Relaxed structures from a DFT study of Ni(CO)3 adsorbed on Si-terminated NiSi2(111)

They can include metastable forms and reference structures, such as a clean host or a free molecule. Learned potentials proposed many of the starting structures, and made any amorphous part.

A slab (C3Ni37O3Si72), relaxed in rev-vdW-DF2 with the first 54 atoms held:
115
Lattice="11.5344 0 0 -5.7672 9.9891 0 0 0 27.5" pbc="T T F"
Si 0 2.22 6
Si 3.845 2.22 6
Si 7.69 2.22 6
Si -1.922 5.55 6
Si 1.922 5.55 6
Si 5.767 5.55 6
Si -3.845 8.879 6
Si 0 8.879 6
Si 3.845 8.879 6
Ni 1.922 1.11 6.785
Ni 5.767 1.11 6.785
Ni 9.612 1.11 6.785
Ni 0 4.44 6.785
Ni 3.845 4.44 6.785
Ni 7.69 4.44 6.785
Ni -1.922 7.769 6.785
Ni 1.922 7.769 6.785
Ni 5.767 7.769 6.785
Si 0 0 7.57
Si 3.845 0 7.57
Si 7.69 0 7.57
Si -1.922 3.33 7.57
Si 1.922 3.33 7.57
Si 5.767 3.33 7.57
Si -3.845 6.659 7.57
Si 0 6.659 7.57
Si 3.845 6.659 7.57
Si 1.922 1.11 9.139
Si 5.767 1.11 9.139
Si 9.612 1.11 9.139
Si 0 4.44 9.139
Si 3.845 4.44 9.139
Si 7.69 4.44 9.139
Si -1.922 7.769 9.139
Si 1.922 7.769 9.139
Si 5.767 7.769 9.139
Ni 0 0 9.924
Ni 3.845 0 9.924
Ni 7.69 0 9.924
Ni -1.922 3.33 9.924
Ni 1.922 3.33 9.924
Ni 5.767 3.33 9.924
Ni -3.845 6.659 9.924
Ni 0 6.659 9.924
Ni 3.845 6.659 9.924
Si 0 2.22 10.709
Si 3.845 2.22 10.709
Si 7.69 2.22 10.709
Si -1.922 5.55 10.709
Si 1.922 5.55 10.709
Si 5.767 5.55 10.709
Si -3.845 8.879 10.709
Si 0 8.879 10.709
Si 3.845 8.879 10.709
Si -1.888 3.308 12.276
Si 1.954 3.306 12.275
Si 5.799 3.301 12.277
Si -3.807 6.637 12.277
Si 0.032 6.638 12.272
Si 3.871 6.636 12.276
Si -5.735 9.974 12.275
Si -1.88 9.977 12.272
Si 1.944 9.978 12.272
Ni 5.802 5.512 13.049
Ni -3.791 8.87 13.039
Ni 3.86 8.869 13.038
Ni 0.036 2.2 13.065
Ni 3.881 2.199 13.08
Ni 7.723 2.202 13.08
Ni -1.881 5.525 13.057
Ni 1.949 5.521 13.056
Ni 0.035 8.855 13.074
Si 5.804 7.751 13.747
Si 1.958 1.087 13.87
Si 5.804 1.085 13.878
Si 9.65 1.087 13.867
Si 0.037 4.412 13.863
Si 3.879 4.422 13.865
Si 7.729 4.424 13.865
Si -1.889 7.743 13.858
Si 1.963 7.741 13.86
Si -1.855 5.507 15.448
Si 1.964 5.505 15.444
Si 5.819 5.485 15.437
Si -3.78 8.86 15.416
Si 3.89 8.861 15.415
Si 0.055 2.19 15.457
Si 3.899 2.18 15.472
Si 7.743 2.183 15.471
Si 0.056 8.847 15.461
Ni 5.823 7.718 15.978
Ni 1.961 1.067 16.182
Ni 5.823 1.071 16.185
Ni 9.681 1.07 16.179
Ni 0.054 4.403 16.171
Ni 3.897 4.41 16.169
Ni 7.745 4.413 16.171
Ni -1.876 7.733 16.159
Ni 1.989 7.73 16.163
Si -1.869 3.291 16.908
Si 1.973 3.293 16.908
Si 5.822 3.302 16.938
Si 0.055 6.632 16.902
Si -3.822 6.655 16.908
Si 3.938 6.656 16.913
Si -1.878 9.946 16.916
Si 1.987 9.946 16.915
Si 5.817 9.862 16.929
Ni 5.781 7.909 18.44
C 4.444 6.666 18.921
C 7.268 6.79 18.89
C 5.729 9.147 19.709
O 3.979 6.134 19.858
O 7.781 6.386 19.868
O 5.691 9.902 20.574

A slab (C3Ni37O3Si72), relaxed in rev-vdW-DF2 with the first 54 atoms held:
115
Lattice="11.5344 0 0 -5.7672 9.9891 0 0 0 27.5" pbc="T T F"
Si 0 2.22 6
Si 3.845 2.22 6
Si 7.69 2.22 6
Si -1.922 5.55 6
Si 1.922 5.55 6
Si 5.767 5.55 6
Si -3.845 8.879 6
Si 0 8.879 6
Si 3.845 8.879 6
Ni 1.922 1.11 6.785
Ni 5.767 1.11 6.785
Ni 9.612 1.11 6.785
Ni 0 4.44 6.785
Ni 3.845 4.44 6.785
Ni 7.69 4.44 6.785
Ni -1.922 7.769 6.785
Ni 1.922 7.769 6.785
Ni 5.767 7.769 6.785
Si 0 0 7.57
Si 3.845 0 7.57
Si 7.69 0 7.57
Si -1.922 3.33 7.57
Si 1.922 3.33 7.57
Si 5.767 3.33 7.57
Si -3.845 6.659 7.57
Si 0 6.659 7.57
Si 3.845 6.659 7.57
Si 1.922 1.11 9.139
Si 5.767 1.11 9.139
Si 9.612 1.11 9.139
Si 0 4.44 9.139
Si 3.845 4.44 9.139
Si 7.69 4.44 9.139
Si -1.922 7.769 9.139
Si 1.922 7.769 9.139
Si 5.767 7.769 9.139
Ni 0 0 9.924
Ni 3.845 0 9.924
Ni 7.69 0 9.924
Ni -1.922 3.33 9.924
Ni 1.922 3.33 9.924
Ni 5.767 3.33 9.924
Ni -3.845 6.659 9.924
Ni 0 6.659 9.924
Ni 3.845 6.659 9.924
Si 0 2.22 10.709
Si 3.845 2.22 10.709
Si 7.69 2.22 10.709
Si -1.922 5.55 10.709
Si 1.922 5.55 10.709
Si 5.767 5.55 10.709
Si -3.845 8.879 10.709
Si 0 8.879 10.709
Si 3.845 8.879 10.709
Si -1.884 3.313 12.274
Si 1.951 3.313 12.273
Si 5.801 3.316 12.27
Si -3.812 6.641 12.27
Si 0.033 6.635 12.274
Si 3.881 6.641 12.271
Si -5.733 9.967 12.271
Si -1.894 9.966 12.27
Si 1.961 9.967 12.27
Ni 0.036 2.194 13.074
Ni 3.874 2.203 13.053
Ni 7.732 2.203 13.055
Ni -1.89 5.531 13.077
Ni 1.963 5.531 13.074
Ni 5.804 5.532 13.065
Ni -3.811 8.856 13.065
Ni 0.036 8.851 13.055
Ni 3.884 8.856 13.065
Si 5.805 1.088 13.791
Si 1.964 1.083 13.861
Si 9.648 1.083 13.86
Si 0.039 4.417 13.853
Si 3.889 4.417 13.861
Si 7.723 4.416 13.863
Si 5.806 7.747 13.86
Si -1.886 7.752 13.863
Si 1.963 7.751 13.86
Si 3.888 2.195 15.42
Si 7.757 2.195 15.421
Si 5.822 5.529 15.447
Si -3.8 8.842 15.447
Si 0.055 8.833 15.421
Si 3.91 8.841 15.447
Si 0.056 2.18 15.453
Si -1.877 5.523 15.456
Si 1.984 5.521 15.453
Ni 5.823 1.078 16.065
Ni 1.988 1.074 16.176
Ni 9.658 1.074 16.175
Ni 0.054 4.408 16.155
Ni 3.909 4.4 16.176
Ni 7.735 4.4 16.178
Ni 1.976 7.747 16.175
Ni 5.823 7.737 16.169
Ni -1.865 7.75 16.178
Si -1.863 3.3 16.883
Si 1.973 3.3 16.884
Si 5.82 3.252 16.884
Si -3.789 6.627 16.909
Si 0.056 6.622 16.883
Si 3.9 6.626 16.907
Si -5.711 9.958 16.907
Si -1.829 9.982 16.884
Si 1.942 9.978 16.88
Ni 5.794 1.094 18.673
C 4.342 1.931 19.369
C 7.25 1.928 19.366
C 0.032 9.405 19.366
O 3.492 2.421 19.963
O 8.105 2.416 19.954
O 0.037 8.42 19.953

A slab (C3Ni37O3Si72), relaxed in rev-vdW-DF2 with the first 54 atoms held:
115
Lattice="11.5344 0 0 -5.7672 9.9891 0 0 0 27.5" pbc="T T F"
Si 0 2.22 6
Si 3.845 2.22 6
Si 7.69 2.22 6
Si -1.922 5.55 6
Si 1.922 5.55 6
Si 5.767 5.55 6
Si -3.845 8.879 6
Si 0 8.879 6
Si 3.845 8.879 6
Ni 1.922 1.11 6.785
Ni 5.767 1.11 6.785
Ni 9.612 1.11 6.785
Ni 0 4.44 6.785
Ni 3.845 4.44 6.785
Ni 7.69 4.44 6.785
Ni -1.922 7.769 6.785
Ni 1.922 7.769 6.785
Ni 5.767 7.769 6.785
Si 0 0 7.57
Si 3.845 0 7.57
Si 7.69 0 7.57
Si -1.922 3.33 7.57
Si 1.922 3.33 7.57
Si 5.767 3.33 7.57
Si -3.845 6.659 7.57
Si 0 6.659 7.57
Si 3.845 6.659 7.57
Si 1.922 1.11 9.139
Si 5.767 1.11 9.139
Si 9.612 1.11 9.139
Si 0 4.44 9.139
Si 3.845 4.44 9.139
Si 7.69 4.44 9.139
Si -1.922 7.769 9.139
Si 1.922 7.769 9.139
Si 5.767 7.769 9.139
Ni 0 0 9.924
Ni 3.845 0 9.924
Ni 7.69 0 9.924
Ni -1.922 3.33 9.924
Ni 1.922 3.33 9.924
Ni 5.767 3.33 9.924
Ni -3.845 6.659 9.924
Ni 0 6.659 9.924
Ni 3.845 6.659 9.924
Si 0 2.22 10.709
Si 3.845 2.22 10.709
Si 7.69 2.22 10.709
Si -1.922 5.55 10.709
Si 1.922 5.55 10.709
Si 5.767 5.55 10.709
Si -3.845 8.879 10.709
Si 0 8.879 10.709
Si 3.845 8.879 10.709
Si -1.89 3.307 12.271
Si 1.958 3.301 12.276
Si 5.801 3.311 12.276
Si -3.814 6.639 12.272
Si 0.025 6.635 12.276
Si 3.882 6.636 12.273
Si -5.725 9.975 12.27
Si -1.896 9.977 12.275
Si 1.953 9.976 12.273
Ni 1.956 5.513 13.049
Ni 0.02 8.865 13.047
Ni 3.895 8.868 13.04
Ni 0.036 2.199 13.076
Ni 3.883 2.2 13.084
Ni 7.727 2.203 13.061
Ni -1.897 5.521 13.056
Ni 5.807 5.529 13.061
Ni -3.809 8.858 13.074
Si 1.96 7.749 13.754
Si 1.961 1.088 13.875
Si 5.812 1.088 13.872
Si 9.648 1.087 13.863
Si 0.035 4.421 13.857
Si 3.887 4.422 13.869
Si 7.722 4.414 13.863
Si -1.883 7.741 13.853
Si 5.803 7.746 13.86
Si 7.746 2.197 15.448
Si -1.885 5.506 15.441
Si 1.984 5.487 15.43
Si 0.035 8.863 15.429
Si 3.91 8.852 15.405
Si 0.057 2.182 15.462
Si 3.908 2.191 15.478
Si 5.834 5.513 15.45
Si -3.795 8.852 15.459
Ni 1.96 7.724 15.998
Ni 1.982 1.08 16.182
Ni 5.845 1.071 16.188
Ni 9.658 1.064 16.173
Ni 0.055 4.406 16.158
Ni 3.908 4.426 16.183
Ni 7.745 4.405 16.172
Ni -1.869 7.737 16.153
Ni 5.808 7.735 16.17
Si -1.867 3.291 16.902
Si 1.978 3.311 16.927
Si 5.825 3.297 16.916
Si -3.795 6.633 16.904
Si 0.067 6.636 16.88
Si 3.837 6.682 16.901
Si -1.857 9.949 16.925
Si 1.993 9.869 16.902
Si -5.715 9.955 16.904
Ni 2.11 7.812 18.506
C 0.427 6.886 18.847
C 3.212 6.73 19.412
C 1.839 9.308 19.449
O -0.16 6.578 19.821
O 7.396 0.149 20.222
O 3.784 6.082 20.176

A slab (C3Ni37O3Si72), relaxed in rev-vdW-DF2 with the first 54 atoms held:
115
Lattice="11.5344 0 0 -5.7672 9.9891 0 0 0 27.5" pbc="T T F"
Si 0 2.22 6
Si 3.845 2.22 6
Si 7.69 2.22 6
Si -1.922 5.55 6
Si 1.922 5.55 6
Si 5.767 5.55 6
Si -3.845 8.879 6
Si 0 8.879 6
Si 3.845 8.879 6
Ni 1.922 1.11 6.785
Ni 5.767 1.11 6.785
Ni 9.612 1.11 6.785
Ni 0 4.44 6.785
Ni 3.845 4.44 6.785
Ni 7.69 4.44 6.785
Ni -1.922 7.769 6.785
Ni 1.922 7.769 6.785
Ni 5.767 7.769 6.785
Si 0 0 7.57
Si 3.845 0 7.57
Si 7.69 0 7.57
Si -1.922 3.33 7.57
Si 1.922 3.33 7.57
Si 5.767 3.33 7.57
Si -3.845 6.659 7.57
Si 0 6.659 7.57
Si 3.845 6.659 7.57
Si 1.922 1.11 9.139
Si 5.767 1.11 9.139
Si 9.612 1.11 9.139
Si 0 4.44 9.139
Si 3.845 4.44 9.139
Si 7.69 4.44 9.139
Si -1.922 7.769 9.139
Si 1.922 7.769 9.139
Si 5.767 7.769 9.139
Ni 0 0 9.924
Ni 3.845 0 9.924
Ni 7.69 0 9.924
Ni -1.922 3.33 9.924
Ni 1.922 3.33 9.924
Ni 5.767 3.33 9.924
Ni -3.845 6.659 9.924
Ni 0 6.659 9.924
Ni 3.845 6.659 9.924
Si 0 2.22 10.709
Si 3.845 2.22 10.709
Si 7.69 2.22 10.709
Si -1.922 5.55 10.709
Si 1.922 5.55 10.709
Si 5.767 5.55 10.709
Si -3.845 8.879 10.709
Si 0 8.879 10.709
Si 3.845 8.879 10.709
Si -1.892 3.31 12.273
Si 1.957 3.31 12.273
Si 5.8 3.311 12.275
Si -3.815 6.639 12.273
Si 0.033 6.64 12.265
Si 3.88 6.639 12.273
Si -5.735 9.97 12.273
Si -1.889 9.973 12.273
Si 1.954 9.973 12.273
Ni 0.035 2.203 13.059
Ni 3.884 2.202 13.071
Ni 7.722 2.201 13.072
Ni -1.885 5.531 13.055
Ni 1.956 5.53 13.056
Ni 5.802 5.525 13.071
Ni -3.808 8.858 13.059
Ni 0.035 8.856 13.055
Ni 3.877 8.858 13.059
Si 0.038 4.42 13.848
Si -1.884 7.747 13.848
Si 1.958 7.747 13.849
Si 1.96 1.088 13.851
Si 5.804 1.085 13.851
Si 9.649 1.088 13.852
Si 3.88 4.42 13.85
Si 7.73 4.42 13.851
Si 5.805 7.748 13.851
Si 0.055 2.187 15.44
Si -1.863 5.52 15.433
Si 1.973 5.521 15.433
Si -3.791 8.848 15.439
Si 0.055 8.843 15.433
Si 3.901 8.848 15.44
Si 3.915 2.196 15.468
Si 7.732 2.196 15.468
Si 5.823 5.501 15.468
Ni 5.823 1.064 16.144
Ni 3.888 4.415 16.143
Ni 7.758 4.415 16.143
Ni 1.977 1.077 16.152
Ni 9.669 1.077 16.152
Ni 0.055 4.41 16.153
Ni -1.865 7.737 16.152
Ni 1.976 7.736 16.153
Ni 5.823 7.739 16.152
Si -1.862 3.302 16.878
Si 1.971 3.302 16.877
Si -3.784 6.631 16.877
Si 0.054 6.628 16.882
Si 3.894 6.631 16.877
Si -5.713 9.958 16.885
Si -1.868 9.951 16.877
Si 1.977 9.951 16.878
Si 5.823 3.298 16.979
Ni 5.822 3.3 19.272
C 4.308 2.425 19.663
C 7.338 2.427 19.665
C 5.823 5.05 19.664
O 3.335 1.862 19.911
O 8.312 1.866 19.917
O 5.824 6.174 19.913

A slab (C3Ni37O3Si72), relaxed in rev-vdW-DF2 with the first 54 atoms held:
115
Lattice="11.5344 0 0 -5.7672 9.9891 0 0 0 27.5" pbc="T T F"
Si 0 2.22 6
Si 3.845 2.22 6
Si 7.69 2.22 6
Si -1.922 5.55 6
Si 1.922 5.55 6
Si 5.767 5.55 6
Si -3.845 8.879 6
Si 0 8.879 6
Si 3.845 8.879 6
Ni 1.922 1.11 6.785
Ni 5.767 1.11 6.785
Ni 9.612 1.11 6.785
Ni 0 4.44 6.785
Ni 3.845 4.44 6.785
Ni 7.69 4.44 6.785
Ni -1.922 7.769 6.785
Ni 1.922 7.769 6.785
Ni 5.767 7.769 6.785
Si 0 0 7.57
Si 3.845 0 7.57
Si 7.69 0 7.57
Si -1.922 3.33 7.57
Si 1.922 3.33 7.57
Si 5.767 3.33 7.57
Si -3.845 6.659 7.57
Si 0 6.659 7.57
Si 3.845 6.659 7.57
Si 1.922 1.11 9.139
Si 5.767 1.11 9.139
Si 9.612 1.11 9.139
Si 0 4.44 9.139
Si 3.845 4.44 9.139
Si 7.69 4.44 9.139
Si -1.922 7.769 9.139
Si 1.922 7.769 9.139
Si 5.767 7.769 9.139
Ni 0 0 9.924
Ni 3.845 0 9.924
Ni 7.69 0 9.924
Ni -1.922 3.33 9.924
Ni 1.922 3.33 9.924
Ni 5.767 3.33 9.924
Ni -3.845 6.659 9.924
Ni 0 6.659 9.924
Ni 3.845 6.659 9.924
Si 0 2.22 10.709
Si 3.845 2.22 10.709
Si 7.69 2.22 10.709
Si -1.922 5.55 10.709
Si 1.922 5.55 10.709
Si 5.767 5.55 10.709
Si -3.845 8.879 10.709
Si 0 8.879 10.709
Si 3.845 8.879 10.709
Si -1.886 3.312 12.271
Si 1.955 3.311 12.27
Si 5.801 3.305 12.274
Si -3.806 6.637 12.27
Si 0.034 6.638 12.271
Si 3.873 6.637 12.27
Si -5.733 9.976 12.27
Si -1.884 9.973 12.274
Si 1.951 9.973 12.273
Ni 0.038 2.203 13.065
Ni 3.877 2.201 13.076
Ni 7.73 2.202 13.074
Ni -1.883 5.527 13.065
Ni 1.956 5.526 13.065
Ni 5.803 5.522 13.055
Ni -3.802 8.862 13.054
Ni 0.036 8.854 13.074
Ni 3.874 8.862 13.053
Si 5.805 7.748 13.791
Si 1.956 1.087 13.862
Si 5.806 1.088 13.854
Si 9.656 1.088 13.861
Si 0.039 4.418 13.86
Si 3.882 4.422 13.863
Si 7.731 4.422 13.86
Si -1.886 7.743 13.86
Si 1.964 7.743 13.861
Si 0.056 2.2 15.447
Si -1.857 5.512 15.448
Si 1.968 5.513 15.447
Si 5.823 5.504 15.421
Si -3.777 8.855 15.421
Si 3.888 8.855 15.42
Si 3.892 2.194 15.456
Si 7.752 2.193 15.454
Si 0.056 8.84 15.453
Ni 5.823 7.738 16.065
Ni 1.969 1.071 16.178
Ni 5.822 1.079 16.155
Ni 9.676 1.072 16.176
Ni 0.056 4.408 16.169
Ni 3.903 4.42 16.178
Ni 7.744 4.419 16.175
Ni -1.876 7.734 16.175
Ni 1.988 7.734 16.176
Si -1.867 3.297 16.907
Si 1.979 3.298 16.909
Si 5.824 3.293 16.884
Si -3.826 6.65 16.882
Si 0.057 6.628 16.907
Si 3.938 6.652 16.884
Si -5.713 9.912 16.884
Si -1.862 9.96 16.884
Si 1.974 9.96 16.884
Ni 5.801 7.756 18.673
C 5.802 6.08 19.371
C -4.281 8.595 19.369
C 4.35 8.597 19.366
O 5.8 5.098 19.963
O -3.431 9.088 19.961
O 3.5 9.091 19.957
